Relaxed structures from a DFT study of the etch step (*O)3Si(OCH3) + HF(g) + H2O(g) → (*O)2SiF(OCH3) + *OH + H2O(g) (HF breaking the Si-O back bond, with H2O as the proton's relay) on α-cristobalite SiO2(101) with 4.9 single silanols per nm²

They can include metastable forms, forms that only their symmetry keeps from distorting, and reference structures, such as a clean host or a free molecule. Many lattices were held, and may come from another functional. Learned potentials proposed many of the starting structures, and made any amorphous part.

A slab (1 C, 1 F, 21 H, 65 O and 32 Si atoms), relaxed in r2SCAN+rVV10 with the first 40 atoms held:
120
Lattice="12.8567 0 0 -2.0524 12.6918 0 0 0 25" pbc="T T F"
H 7.08 2.814 6
H 3.353 5.987 6
H -0.375 9.16 6
H 8.755 12.333 6
H 1.73 0.184 6.474
H 10.859 3.357 6.474
H 7.132 6.53 6.474
H 3.405 9.703 6.474
O 5.86 1.102 7.332
O 2.133 4.275 7.332
O 11.262 7.448 7.332
O 7.535 10.621 7.332
Si 6.589 2.542 7.355
Si 2.862 5.715 7.355
Si -0.866 8.888 7.355
Si 8.264 12.061 7.355
Si 2.254 0.295 7.843
O 9.267 0.518 7.774
Si 11.383 3.467 7.843
O 5.539 3.691 7.774
Si 7.656 6.64 7.843
O 1.812 6.864 7.774
Si 3.929 9.813 7.843
O 10.941 10.037 7.774
O 0 2.816 7.898
O 9.129 5.989 7.898
O 5.402 9.162 7.898
O 1.675 12.335 7.898
Si 5.232 0.017 8.345
O 2.383 1.84 8.29
Si 1.505 3.19 8.345
O 11.512 5.013 8.29
Si 10.634 6.363 8.345
O 7.785 8.186 8.29
Si 6.907 9.536 8.345
O 4.058 11.358 8.29
O 7.806 2.577 8.414
O 4.078 5.75 8.414
O 0.351 8.923 8.414
O 9.481 12.096 8.414
Si 5.378 4.894 8.842
Si 10.78 11.239 8.846
Si 9.108 1.719 8.852
O 10.407 2.678 8.865
O 6.68 5.851 8.867
Si 1.647 8.064 8.851
O 2.954 9.017 8.867
O -0.772 12.192 8.867
O 5.239 0.644 9.836
O 1.559 3.833 9.822
O 10.651 7.002 9.828
O 6.923 10.151 9.84
O 5.187 4.288 10.322
O 1.425 7.479 10.338
O 10.572 10.654 10.335
O 8.941 1.137 10.352
O 0.141 2.123 11.203
Si 4.645 0.393 11.316
Si 0.915 3.544 11.268
O 9.261 5.337 11.294
Si 10.043 6.754 11.299
Si 6.33 9.924 11.321
O 1.884 11.63 11.34
O 5.506 8.533 11.358
O -0.125 4.727 11.622
O 3.596 1.558 11.701
O 9.024 7.946 11.678
O 5.319 11.13 11.688
Si 5.717 4.489 11.834
Si -1.71 10.845 11.835
Si 9.479 1.347 11.867
Si 1.977 7.627 11.852
O 7.183 3.839 12.023
O 3.451 6.977 11.962
O -0.252 10.171 11.963
O 10.945 0.708 12.077
O 9.605 2.914 12.24
O 5.865 6.054 12.208
O -1.558 12.406 12.221
Si 12.494 1.076 12.336
O 2.124 9.179 12.28
O 5.853 0.462 12.393
O 2.064 3.538 12.402
Si 8.705 4.247 12.353
O 11.236 6.76 12.387
Si 4.964 7.381 12.354
O 7.523 9.938 12.409
Si 1.262 10.548 12.377
Si 3.415 2.736 12.808
O 4.674 3.751 12.807
Si -0.327 5.863 12.76
O 0.968 6.83 12.835
Si 8.855 9.101 12.798
O 10.12 10.108 12.839
Si 5.117 12.297 12.783
O 8.444 0.597 12.857
O -0.163 1.748 13.81
O 8.748 4.849 13.871
O 5.117 7.812 13.92
O 1.246 11.129 13.889
H 0.709 1.643 14.212
H 9.602 5.13 14.224
O -0.677 5.167 14.188
O 8.688 8.379 14.238
H 4.937 8.721 14.182
H 2.045 11.529 14.242
O 4.869 11.582 14.222
O 3.23 2.126 14.291
H -0.372 4.262 14.321
H 7.186 5.271 14.822
H 3.854 2.503 14.946
H 5.912 6.16 14.935
H 8.942 8.869 15.023
H 6.042 0.481 15.272
O 6.338 5.367 15.293
C 4.727 12.373 15.412
H 5.584 4.111 15.554
H 7.736 0.129 15.689
F 5.142 3.262 15.795
H 4.394 11.712 16.213

A slab (1 C, 1 F, 19 H, 64 O and 32 Si atoms), relaxed in r2SCAN+rVV10 with the first 40 atoms held:
117
Lattice="12.8567 0 0 -2.0524 12.6918 0 0 0 25" pbc="T T F"
H 7.08 2.814 6
H 3.353 5.987 6
H -0.375 9.16 6
H 8.755 12.333 6
H 1.73 0.184 6.474
H 10.859 3.357 6.474
H 7.132 6.53 6.474
H 3.405 9.703 6.474
O 5.86 1.102 7.332
O 2.133 4.275 7.332
O 11.262 7.448 7.332
O 7.535 10.621 7.332
Si 6.589 2.542 7.355
Si 2.862 5.715 7.355
Si -0.866 8.888 7.355
Si 8.264 12.061 7.355
Si 2.254 0.295 7.843
O 9.267 0.518 7.774
Si 11.383 3.467 7.843
O 5.539 3.691 7.774
Si 7.656 6.64 7.843
O 1.812 6.864 7.774
Si 3.929 9.813 7.843
O 10.941 10.037 7.774
O 0 2.816 7.898
O 9.129 5.989 7.898
O 5.402 9.162 7.898
O 1.675 12.335 7.898
Si 5.232 0.017 8.345
O 2.383 1.84 8.29
Si 1.505 3.19 8.345
O 11.512 5.013 8.29
Si 10.634 6.363 8.345
O 7.785 8.186 8.29
Si 6.907 9.536 8.345
O 4.058 11.358 8.29
O 7.806 2.577 8.414
O 4.078 5.75 8.414
O 0.351 8.923 8.414
O 9.481 12.096 8.414
Si 9.104 1.719 8.852
O 10.407 2.672 8.868
Si 5.378 4.892 8.852
O 6.679 5.849 8.863
Si 1.652 8.065 8.855
O 2.953 9.023 8.862
Si 10.783 11.238 8.855
O -0.773 12.196 8.862
O 5.282 0.658 9.83
O 1.502 3.856 9.812
O 10.629 7.026 9.817
O 6.951 10.151 9.827
O 8.889 1.122 10.35
O 5.187 4.292 10.337
O 1.462 7.497 10.355
O 10.619 10.674 10.361
H 5.336 11.978 10.825
Si 4.521 0.54 11.247
O -0.062 2.29 11.228
Si 0.775 3.679 11.236
O 9.029 5.515 11.246
Si 9.905 6.878 11.248
Si 6.193 9.999 11.248
O 5.411 8.588 11.343
O 1.729 11.798 11.297
O 3.443 1.739 11.432
O 5.121 11.211 11.371
O -0.21 4.925 11.524
O 8.95 8.145 11.546
Si 9.344 1.478 11.876
Si 5.607 4.545 11.883
Si 1.89 7.758 11.9
Si 11.043 10.973 11.9
O 9.5 3.07 12.08
O 10.783 0.842 12.21
O 7.078 3.947 12.186
O 5.713 6.119 12.202
O 3.345 7.141 12.208
O 1.999 9.334 12.222
O -0.344 10.405 12.237
O -1.733 12.558 12.191
O 5.596 0.771 12.426
Si 12.34 1.231 12.377
O 1.918 3.685 12.385
Si 8.619 4.399 12.354
O 11.053 6.857 12.392
Si 4.902 7.496 12.436
O 7.344 10.091 12.387
Si 1.225 10.734 12.421
Si 3.239 2.79 12.662
Si -0.465 6.003 12.711
Si 8.679 9.238 12.718
O 4.52 3.77 12.8
O 0.793 7.012 12.831
O 9.952 10.232 12.841
O 8.251 0.815 12.86
Si 6.782 0.641 13.494
O -0.233 1.896 13.837
O 8.906 4.992 13.84
O 5.141 8.058 13.937
O 1.526 11.382 13.885
O 2.88 1.988 14.035
H 0.69 1.855 14.133
H 9.832 4.983 14.127
O -0.818 5.228 14.101
O 8.324 8.492 14.123
H 3.289 1.13 14.201
H 6.063 8.184 14.202
H 2.462 11.382 14.152
H -0.404 4.372 14.263
H 8.798 7.685 14.349
O 4.492 11.93 14.265
F 6.607 1.82 14.536
H 6.409 11.223 14.673
C 5.443 11.345 15.169
H 5.061 10.365 15.452
H 5.557 11.97 16.059

A slab (1 C, 1 F, 19 H, 64 O and 32 Si atoms), relaxed in r2SCAN+rVV10 with the first 40 atoms held:
117
Lattice="12.8567 0 0 -2.0524 12.6918 0 0 0 25" pbc="T T F"
H 7.08 2.814 6
H 3.353 5.987 6
H -0.375 9.16 6
H 8.755 12.333 6
H 1.73 0.184 6.474
H 10.859 3.357 6.474
H 7.132 6.53 6.474
H 3.405 9.703 6.474
O 5.86 1.102 7.332
O 2.133 4.275 7.332
O 11.262 7.448 7.332
O 7.535 10.621 7.332
Si 6.589 2.542 7.355
Si 2.862 5.715 7.355
Si -0.866 8.888 7.355
Si 8.264 12.061 7.355
Si 2.254 0.295 7.843
O 9.267 0.518 7.774
Si 11.383 3.467 7.843
O 5.539 3.691 7.774
Si 7.656 6.64 7.843
O 1.812 6.864 7.774
Si 3.929 9.813 7.843
O 10.941 10.037 7.774
O 0 2.816 7.898
O 9.129 5.989 7.898
O 5.402 9.162 7.898
O 1.675 12.335 7.898
Si 5.232 0.017 8.345
O 2.383 1.84 8.29
Si 1.505 3.19 8.345
O 11.512 5.013 8.29
Si 10.634 6.363 8.345
O 7.785 8.186 8.29
Si 6.907 9.536 8.345
O 4.058 11.358 8.29
O 7.806 2.577 8.414
O 4.078 5.75 8.414
O 0.351 8.923 8.414
O 9.481 12.096 8.414
Si 9.105 1.718 8.855
O 10.406 2.675 8.863
Si 5.378 4.89 8.854
O 6.68 5.846 8.865
Si 1.651 8.065 8.854
O 2.955 9.025 8.874
Si 10.783 11.239 8.853
O -0.77 12.194 8.866
O 5.258 0.673 9.82
O 1.515 3.84 9.819
O 10.639 7.006 9.826
O 6.916 10.151 9.832
O 5.173 4.293 10.341
O 8.916 1.141 10.351
O 1.452 7.502 10.355
O 10.616 10.668 10.355
O -0.011 2.22 11.223
Si 0.807 3.619 11.246
O 9.098 5.422 11.25
Si 4.559 0.485 11.252
Si 9.94 6.808 11.264
O 5.57 8.363 11.257
Si 6.207 9.86 11.254
O 1.88 11.681 11.303
O 3.403 1.597 11.484
H 4.131 10.577 11.493
O 5.025 10.938 11.53
O -0.187 4.852 11.556
O 8.964 8.054 11.583
Si 9.375 1.406 11.88
Si 5.628 4.439 11.89
Si 1.924 7.703 11.893
Si 11.07 10.926 11.891
O 7.115 3.846 12.114
O 3.39 7.079 12.123
O 10.824 0.765 12.178
O 9.539 2.988 12.179
O -0.3 10.35 12.168
O -1.687 12.5 12.234
O 5.727 5.981 12.335
O 2.059 9.275 12.268
O 5.638 0.749 12.414
Si 12.371 1.172 12.375
O 1.956 3.62 12.389
Si 8.641 4.32 12.356
O 11.099 6.802 12.398
Si 4.95 7.389 12.406
O 7.376 10.031 12.365
Si 1.257 10.672 12.422
Si 3.245 2.687 12.687
Si -0.426 5.944 12.732
Si 8.708 9.18 12.724
O 4.563 3.617 12.79
O 0.843 6.948 12.832
O 9.995 10.161 12.831
O 8.303 0.688 12.852
Si 6.826 0.595 13.476
O -0.23 1.859 13.831
O 8.848 4.963 13.838
O 5.121 8.078 13.863
O 1.496 11.349 13.884
H 0.686 1.814 14.147
O 2.874 1.924 14.08
O -0.759 5.191 14.136
O 8.344 8.472 14.147
H 3.231 1.039 14.228
H 9.749 4.92 14.186
H 6.029 8.207 14.17
H 2.426 11.388 14.172
H -0.389 4.31 14.272
O 4.458 11.916 14.282
H 8.774 7.637 14.361
F 6.699 1.803 14.492
H 6.338 11.085 14.619
C 5.402 11.271 15.151
H 4.968 10.32 15.456
H 5.591 11.89 16.033

A slab (1 C, 1 F, 19 H, 64 O and 32 Si atoms), relaxed in r2SCAN+rVV10 with the first 40 atoms held:
117
Lattice="12.8567 0 0 -2.0524 12.6918 0 0 0 25" pbc="T T F"
H 7.08 2.814 6
H 3.353 5.987 6
H -0.375 9.16 6
H 8.755 12.333 6
H 1.73 0.184 6.474
H 10.859 3.357 6.474
H 7.132 6.53 6.474
H 3.405 9.703 6.474
O 5.86 1.102 7.332
O 2.133 4.275 7.332
O 11.262 7.448 7.332
O 7.535 10.621 7.332
Si 6.589 2.542 7.355
Si 2.862 5.715 7.355
Si -0.866 8.888 7.355
Si 8.264 12.061 7.355
Si 2.254 0.295 7.843
O 9.267 0.518 7.774
Si 11.383 3.467 7.843
O 5.539 3.691 7.774
Si 7.656 6.64 7.843
O 1.812 6.864 7.774
Si 3.929 9.813 7.843
O 10.941 10.037 7.774
O 0 2.816 7.898
O 9.129 5.989 7.898
O 5.402 9.162 7.898
O 1.675 12.335 7.898
Si 5.232 0.017 8.345
O 2.383 1.84 8.29
Si 1.505 3.19 8.345
O 11.512 5.013 8.29
Si 10.634 6.363 8.345
O 7.785 8.186 8.29
Si 6.907 9.536 8.345
O 4.058 11.358 8.29
O 7.806 2.577 8.414
O 4.078 5.75 8.414
O 0.351 8.923 8.414
O 9.481 12.096 8.414
Si 5.373 4.889 8.848
Si 9.104 1.719 8.854
O 10.406 2.676 8.864
O 6.681 5.838 8.868
Si 1.653 8.066 8.852
O 2.956 9.027 8.873
Si 10.783 11.24 8.853
O -0.77 12.194 8.865
O 5.277 0.68 9.815
O 1.514 3.841 9.819
O 10.643 6.962 9.847
O 6.917 10.149 9.834
O 5.112 4.282 10.321
O 8.911 1.149 10.352
O 1.475 7.506 10.355
O 10.621 10.673 10.358
Si 4.583 0.47 11.245
O 0.009 2.206 11.22
O 5.656 8.299 11.249
Si 0.824 3.608 11.255
O 9.139 5.392 11.347
Si 9.996 6.769 11.313
Si 6.246 9.815 11.266
O 1.919 11.662 11.275
O 3.41 1.56 11.485
H 4.151 10.488 11.507
O -0.166 4.836 11.59
O 9.023 8.023 11.62
O 5.04 10.853 11.592
Si 9.382 1.366 11.882
Si 5.617 4.38 11.852
Si 1.973 7.707 11.885
Si -1.756 10.922 11.887
O 7.1 3.743 11.964
O 10.842 0.734 12.137
O 3.442 7.077 12.096
O -0.265 10.342 12.137
O -1.658 12.493 12.244
O 9.51 2.935 12.265
O 5.755 5.91 12.331
O 2.113 9.279 12.263
O 5.663 0.736 12.408
Si 12.38 1.157 12.365
O 1.984 3.594 12.383
Si 8.586 4.26 12.359
O 11.16 6.766 12.437
Si 5.007 7.336 12.393
O 7.423 9.999 12.365
Si 1.289 10.665 12.401
Si 3.254 2.646 12.691
Si 8.759 9.164 12.741
O 8.331 0.592 12.837
O 4.583 3.565 12.79
Si -0.344 5.931 12.779
O 0.898 6.97 12.83
O 10.042 10.151 12.839
Si 6.853 0.574 13.464
O -0.28 1.851 13.826
O 8.646 4.929 13.841
O 5.191 8.017 13.853
O 1.509 11.365 13.857
O 2.892 1.877 14.081
H 3.17 0.957 14.177
H 0.63 1.873 14.159
H -0.656 4.275 14.244
O -0.454 5.216 14.223
H 6.102 8.139 14.155
O 8.398 8.48 14.176
H 2.433 11.411 14.159
O 4.443 11.941 14.322
F 6.791 1.835 14.433
H 8.917 7.716 14.448
H 6.308 11.037 14.549
H 8.325 4.395 14.573
C 5.389 11.207 15.116
H 4.936 10.246 15.357
H 5.613 11.754 16.036

A slab (1 C, 1 F, 19 H, 64 O and 32 Si atoms), relaxed in r2SCAN+rVV10 with the first 40 atoms held:
117
Lattice="12.8567 0 0 -2.0524 12.6918 0 0 0 25" pbc="T T F"
H 7.08 2.814 6
H 3.353 5.987 6
H -0.375 9.16 6
H 8.755 12.333 6
H 1.73 0.184 6.474
H 10.859 3.357 6.474
H 7.132 6.53 6.474
H 3.405 9.703 6.474
O 5.86 1.102 7.332
O 2.133 4.275 7.332
O 11.262 7.448 7.332
O 7.535 10.621 7.332
Si 6.589 2.542 7.355
Si 2.862 5.715 7.355
Si -0.866 8.888 7.355
Si 8.264 12.061 7.355
Si 2.254 0.295 7.843
O 9.267 0.518 7.774
Si 11.383 3.467 7.843
O 5.539 3.691 7.774
Si 7.656 6.64 7.843
O 1.812 6.864 7.774
Si 3.929 9.813 7.843
O 10.941 10.037 7.774
O 0 2.816 7.898
O 9.129 5.989 7.898
O 5.402 9.162 7.898
O 1.675 12.335 7.898
Si 5.232 0.017 8.345
O 2.383 1.84 8.29
Si 1.505 3.19 8.345
O 11.512 5.013 8.29
Si 10.634 6.363 8.345
O 7.785 8.186 8.29
Si 6.907 9.536 8.345
O 4.058 11.358 8.29
O 7.806 2.577 8.414
O 4.078 5.75 8.414
O 0.351 8.923 8.414
O 9.481 12.096 8.414
Si 5.381 4.896 8.844
Si 9.102 1.716 8.851
O 10.407 2.666 8.867
O 6.679 5.853 8.863
Si 1.65 8.068 8.857
O 2.955 9.021 8.863
Si 10.777 11.239 8.852
O -0.771 12.19 8.864
O 5.303 0.621 9.842
O 1.537 3.81 9.839
O 10.634 7.03 9.815
O 6.978 10.149 9.826
O 8.868 1.105 10.343
O 5.205 4.31 10.335
O 1.448 7.525 10.366
O 10.544 10.699 10.352
H 5.419 12.001 10.78
O -0.031 2.22 11.226
Si 4.57 0.468 11.27
Si 0.833 3.591 11.272
O 9.063 5.537 11.284
Si 9.951 6.891 11.27
O 5.385 8.646 11.341
Si 6.244 10.017 11.257
O 1.718 11.759 11.312
O 5.228 11.275 11.388
O 3.553 1.715 11.468
O -0.129 4.846 11.584
O 9.005 8.155 11.585
Si 9.364 1.488 11.849
Si 5.666 4.579 11.862
Si 1.906 7.744 11.908
Si 11.039 10.936 11.876
O 9.571 3.08 11.986
O 10.786 0.788 12.145
O 3.377 7.12 12.137
O -0.355 10.292 12.053
O 7.121 3.94 12.152
O 5.777 6.155 12.189
O -1.69 12.513 12.237
Si 8.668 4.378 12.341
O 2.009 9.307 12.311
O 5.657 0.578 12.445
Si 12.338 1.168 12.362
O 11.133 6.823 12.37
Si 4.923 7.506 12.398
O 7.372 10.044 12.409
Si 1.174 10.684 12.406
O 1.949 3.506 12.453
Si 3.367 2.764 12.696
Si -0.412 5.955 12.735
O 4.57 3.839 12.791
Si 8.724 9.226 12.782
O 8.271 0.962 12.907
O 0.855 6.955 12.852
O 9.984 10.235 12.871
Si 6.838 0.563 13.518
O 12.531 1.856 13.832
O 8.895 4.845 13.874
O 5.251 7.993 13.917
O 1.354 11.282 13.902
O 3.292 1.945 14.109
H 9.788 5.103 14.142
O -0.774 5.207 14.135
H 1.138 12.209 14.052
H -0.465 4.3 14.246
O 8.559 8.511 14.22
H 4.901 8.841 14.207
F 4.932 11.832 14.195
H 0.527 1.727 14.26
H 7.694 8.129 14.409
O 6.337 1.616 14.648
H 4.152 1.888 14.557
H 8.015 2.714 15.213
C 7.195 2.15 15.664
H 7.593 1.351 16.297
H 6.6 2.828 16.276

A slab (1 C, 1 F, 19 H, 64 O and 32 Si atoms), relaxed in r2SCAN+rVV10 with the first 40 atoms held:
117
Lattice="12.8567 0 0 -2.0524 12.6918 0 0 0 25" pbc="T T F"
H 7.08 2.814 6
H 3.353 5.987 6
H -0.375 9.16 6
H 8.755 12.333 6
H 1.73 0.184 6.474
H 10.859 3.357 6.474
H 7.132 6.53 6.474
H 3.405 9.703 6.474
O 5.86 1.102 7.332
O 2.133 4.275 7.332
O 11.262 7.448 7.332
O 7.535 10.621 7.332
Si 6.589 2.542 7.355
Si 2.862 5.715 7.355
Si -0.866 8.888 7.355
Si 8.264 12.061 7.355
Si 2.254 0.295 7.843
O 9.267 0.518 7.774
Si 11.383 3.467 7.843
O 5.539 3.691 7.774
Si 7.656 6.64 7.843
O 1.812 6.864 7.774
Si 3.929 9.813 7.843
O 10.941 10.037 7.774
O 0 2.816 7.898
O 9.129 5.989 7.898
O 5.402 9.162 7.898
O 1.675 12.335 7.898
Si 5.232 0.017 8.345
O 2.383 1.84 8.29
Si 1.505 3.19 8.345
O 11.512 5.013 8.29
Si 10.634 6.363 8.345
O 7.785 8.186 8.29
Si 6.907 9.536 8.345
O 4.058 11.358 8.29
O 7.806 2.577 8.414
O 4.078 5.75 8.414
O 0.351 8.923 8.414
O 9.481 12.096 8.414
Si 5.383 4.895 8.844
Si 9.102 1.718 8.851
O 10.407 2.667 8.868
O 6.679 5.853 8.861
Si 1.65 8.067 8.861
O 2.954 9.021 8.862
Si 10.776 11.238 8.853
O -0.772 12.189 8.865
O 5.294 0.621 9.842
O 1.527 3.807 9.841
O 10.658 7.045 9.805
O 6.964 10.151 9.826
O 5.225 4.287 10.327
O 8.867 1.126 10.35
O 1.457 7.521 10.369
O 10.53 10.698 10.352
H 5.407 12.022 10.792
O -0.032 2.22 11.249
O 9.057 5.532 11.211
Si 9.944 6.885 11.237
Si 4.555 0.479 11.27
Si 0.828 3.593 11.278
Si 6.225 10.031 11.261
O 1.687 11.78 11.316
O 5.39 8.652 11.359
O 5.216 11.291 11.393
O 3.549 1.738 11.465
O -0.141 4.848 11.583
O 8.987 8.14 11.554
Si 9.354 1.511 11.859
Si 5.667 4.598 11.853
Si 1.903 7.757 11.916
Si 11.019 10.925 11.88
O 9.576 3.102 12.008
O 5.771 6.176 12.129
O -0.374 10.288 12.054
O 10.77 0.806 12.165
O 7.128 3.981 12.19
O 3.367 7.135 12.173
Si 8.679 4.413 12.319
O 1.986 9.322 12.298
O -1.724 12.499 12.254
O 5.643 0.578 12.444
Si 12.327 1.167 12.382
O 11.1 6.818 12.368
Si 4.915 7.521 12.423
O 7.373 10.073 12.4
Si 1.153 10.697 12.408
O 1.947 3.528 12.456
Si 3.368 2.786 12.695
Si -0.427 5.966 12.723
Si 8.693 9.209 12.741
O 4.57 3.863 12.785
O 0.832 6.968 12.846
O 8.248 1.008 12.912
O 9.968 10.197 12.87
Si 6.81 0.636 13.531
O 8.988 4.98 13.814
O 12.53 1.845 13.854
O 5.122 8.009 13.947
O 1.307 11.296 13.904
H 1.144 12.236 14.043
O 3.3 1.971 14.11
H 9.925 5.006 14.07
O -0.821 5.224 14.124
O 8.341 8.441 14.131
H 6.013 8.252 14.228
H 0.515 1.68 14.292
H -0.405 4.374 14.308
H 8.788 7.61 14.325
F 4.904 11.949 14.276
H 4.167 1.921 14.547
O 6.287 1.757 14.583
H 8.152 2.516 15.154
H 6.753 3.571 15.419
C 7.102 2.538 15.46
H 7.012 2.156 16.48

A slab (1 C, 1 F, 19 H, 64 O and 32 Si atoms), relaxed in r2SCAN+rVV10 with the first 40 atoms held:
117
Lattice="12.8567 0 0 -2.0524 12.6918 0 0 0 25" pbc="T T F"
H 7.08 2.814 6
H 3.353 5.987 6
H -0.375 9.16 6
H 8.755 12.333 6
H 1.73 0.184 6.474
H 10.859 3.357 6.474
H 7.132 6.53 6.474
H 3.405 9.703 6.474
O 5.86 1.102 7.332
O 2.133 4.275 7.332
O 11.262 7.448 7.332
O 7.535 10.621 7.332
Si 6.589 2.542 7.355
Si 2.862 5.715 7.355
Si -0.866 8.888 7.355
Si 8.264 12.061 7.355
Si 2.254 0.295 7.843
O 9.267 0.518 7.774
Si 11.383 3.467 7.843
O 5.539 3.691 7.774
Si 7.656 6.64 7.843
O 1.812 6.864 7.774
Si 3.929 9.813 7.843
O 10.941 10.037 7.774
O 0 2.816 7.898
O 9.129 5.989 7.898
O 5.402 9.162 7.898
O 1.675 12.335 7.898
Si 5.232 0.017 8.345
O 2.383 1.84 8.29
Si 1.505 3.19 8.345
O 11.512 5.013 8.29
Si 10.634 6.363 8.345
O 7.785 8.186 8.29
Si 6.907 9.536 8.345
O 4.058 11.358 8.29
O 7.806 2.577 8.414
O 4.078 5.75 8.414
O 0.351 8.923 8.414
O 9.481 12.096 8.414
Si 5.381 4.896 8.848
Si 10.779 11.238 8.849
Si 9.104 1.717 8.852
O 10.407 2.67 8.867
O 6.68 5.852 8.863
Si 1.649 8.066 8.852
O 2.953 9.021 8.864
O -0.772 12.191 8.864
O 5.266 0.618 9.849
O 1.534 3.842 9.82
O 10.633 7.034 9.813
O 6.984 10.149 9.826
O 8.894 1.108 10.349
O 5.205 4.317 10.342
O 1.442 7.498 10.35
O 10.564 10.672 10.342
H 5.413 11.996 10.807
O 0.013 2.232 11.22
Si 4.571 0.485 11.304
Si 0.833 3.628 11.252
O 9.079 5.525 11.276
Si 9.95 6.89 11.268
O 5.393 8.628 11.326
Si 6.243 10.005 11.252
O 5.209 11.247 11.381
O 1.733 11.767 11.375
O 3.549 1.722 11.536
O -0.167 4.858 11.553
O 8.993 8.145 11.589
Si 9.398 1.48 11.857
Si 5.672 4.573 11.872
Si 1.915 7.71 11.884
Si 11.052 10.927 11.865
O 9.576 3.073 12.016
O 7.131 3.937 12.149
O 3.385 7.088 12.108
O -0.349 10.265 12.08
O 10.834 0.811 12.158
O 5.79 6.148 12.209
O -1.663 12.504 12.187
Si 8.675 4.378 12.344
O 2.022 9.276 12.275
O 5.698 0.608 12.439
Si 12.395 1.172 12.357
O 1.967 3.62 12.408
O 11.131 6.841 12.373
Si 4.925 7.496 12.387
O 7.365 10.034 12.412
Si 1.186 10.653 12.41
Si 3.337 2.816 12.723
Si -0.42 5.956 12.72
O 4.589 3.834 12.813
O 0.862 6.939 12.843
Si 8.726 9.227 12.779
O 8.321 0.899 12.903
O 9.984 10.241 12.858
Si 6.874 0.555 13.518
O -0.213 1.831 13.828
O 8.897 4.876 13.868
O 5.215 8.012 13.905
O 1.375 11.302 13.888
H 9.798 5.102 14.139
O -0.783 5.207 14.12
H 4.968 8.915 14.129
H 0.683 1.747 14.181
O 3.075 2.11 14.163
O 8.585 8.528 14.228
F 4.905 11.805 14.171
H -0.421 4.324 14.262
H 7.749 8.086 14.414
H 3.842 1.716 14.595
O 6.435 1.614 14.654
H 1.196 10.748 14.651
H 8.352 2.24 15.213
C 7.31 2.321 15.534
H 7.03 3.376 15.525
H 7.21 1.922 16.546

A slab (1 C, 1 F, 19 H, 64 O and 32 Si atoms), relaxed in r2SCAN+rVV10 with the first 40 atoms held:
117
Lattice="12.8567 0 0 -2.0524 12.6918 0 0 0 25" pbc="T T F"
H 7.08 2.814 6
H 3.353 5.987 6
H -0.375 9.16 6
H 8.755 12.333 6
H 1.73 0.184 6.474
H 10.859 3.357 6.474
H 7.132 6.53 6.474
H 3.405 9.703 6.474
O 5.86 1.102 7.332
O 2.133 4.275 7.332
O 11.262 7.448 7.332
O 7.535 10.621 7.332
Si 6.589 2.542 7.355
Si 2.862 5.715 7.355
Si -0.866 8.888 7.355
Si 8.264 12.061 7.355
Si 2.254 0.294 7.843
O 9.266 0.518 7.774
Si 11.383 3.467 7.843
O 5.539 3.691 7.774
Si 7.656 6.64 7.843
O 1.812 6.864 7.774
Si 3.929 9.813 7.843
O 10.942 10.037 7.774
O 0 2.816 7.898
O 9.129 5.989 7.898
O 5.402 9.162 7.898
O 1.675 12.335 7.898
Si 5.232 0.017 8.345
O 2.383 1.84 8.29
Si 1.505 3.19 8.345
O 11.512 5.013 8.29
Si 10.634 6.363 8.345
O 7.785 8.186 8.29
Si 6.907 9.536 8.345
O 4.058 11.358 8.29
O 7.806 2.577 8.414
O 4.078 5.75 8.414
O 0.351 8.923 8.414
O 9.48 12.096 8.414
Si 9.106 1.717 8.855
O 10.408 2.675 8.864
Si 5.381 4.894 8.852
O 6.682 5.849 8.864
Si 1.65 8.066 8.851
O 2.955 9.018 8.869
Si 10.778 11.238 8.85
O -0.772 12.19 8.869
O 5.236 0.639 9.838
O 1.534 3.829 9.825
O 10.673 7.026 9.814
O 6.909 10.182 9.822
O 1.44 7.492 10.347
O 10.556 10.663 10.343
O 8.928 1.147 10.359
O 5.212 4.311 10.35
O 0.051 2.173 11.234
O 9.122 5.452 11.215
O 5.63 8.349 11.224
Si 4.57 0.443 11.288
Si 0.846 3.584 11.257
Si 9.982 6.824 11.25
Si 6.241 9.857 11.252
O 1.781 11.697 11.356
O 5.056 10.927 11.523
O 3.486 1.62 11.556
O -0.173 4.798 11.57
O 9.006 8.06 11.578
Si 9.425 1.455 11.868
Si 5.689 4.472 11.89
Si 1.942 7.672 11.876
Si 11.056 10.877 11.867
O 9.634 3.042 12.108
O 7.174 3.869 12.129
O 3.423 7.062 12.055
O -0.335 10.225 12.053
O 10.853 0.77 12.174
O -1.66 12.445 12.233
Si 8.706 4.346 12.325
O 5.782 6.01 12.349
O 2.037 9.231 12.3
H 4.575 10.771 12.345
O 5.698 0.597 12.424
Si 12.414 1.126 12.377
O 1.991 3.603 12.404
O 11.141 6.786 12.384
Si 4.972 7.404 12.367
O 7.399 9.993 12.38
Si 1.197 10.608 12.398
Si 3.318 2.733 12.728
Si -0.398 5.91 12.725
Si 8.728 9.151 12.745
O 4.63 3.67 12.805
O 0.894 6.881 12.83
O 8.337 0.877 12.907
O 10.003 10.146 12.855
Si 6.875 0.597 13.501
O -0.187 1.797 13.843
O 8.942 4.967 13.816
O 5.064 8.135 13.812
O 1.378 11.275 13.871
H 9.867 4.975 14.108
O -0.764 5.178 14.137
H 0.717 1.72 14.181
O 2.997 2.054 14.171
H 5.948 8.32 14.156
O 8.388 8.409 14.153
F 4.863 11.841 14.162
H -0.365 4.315 14.303
H 8.749 7.527 14.295
H 3.709 1.552 14.584
O 6.446 1.668 14.626
H 1.401 10.685 14.628
H 8.334 2.396 15.15
C 7.319 2.312 15.552
H 6.935 3.316 15.736
H 7.346 1.751 16.491
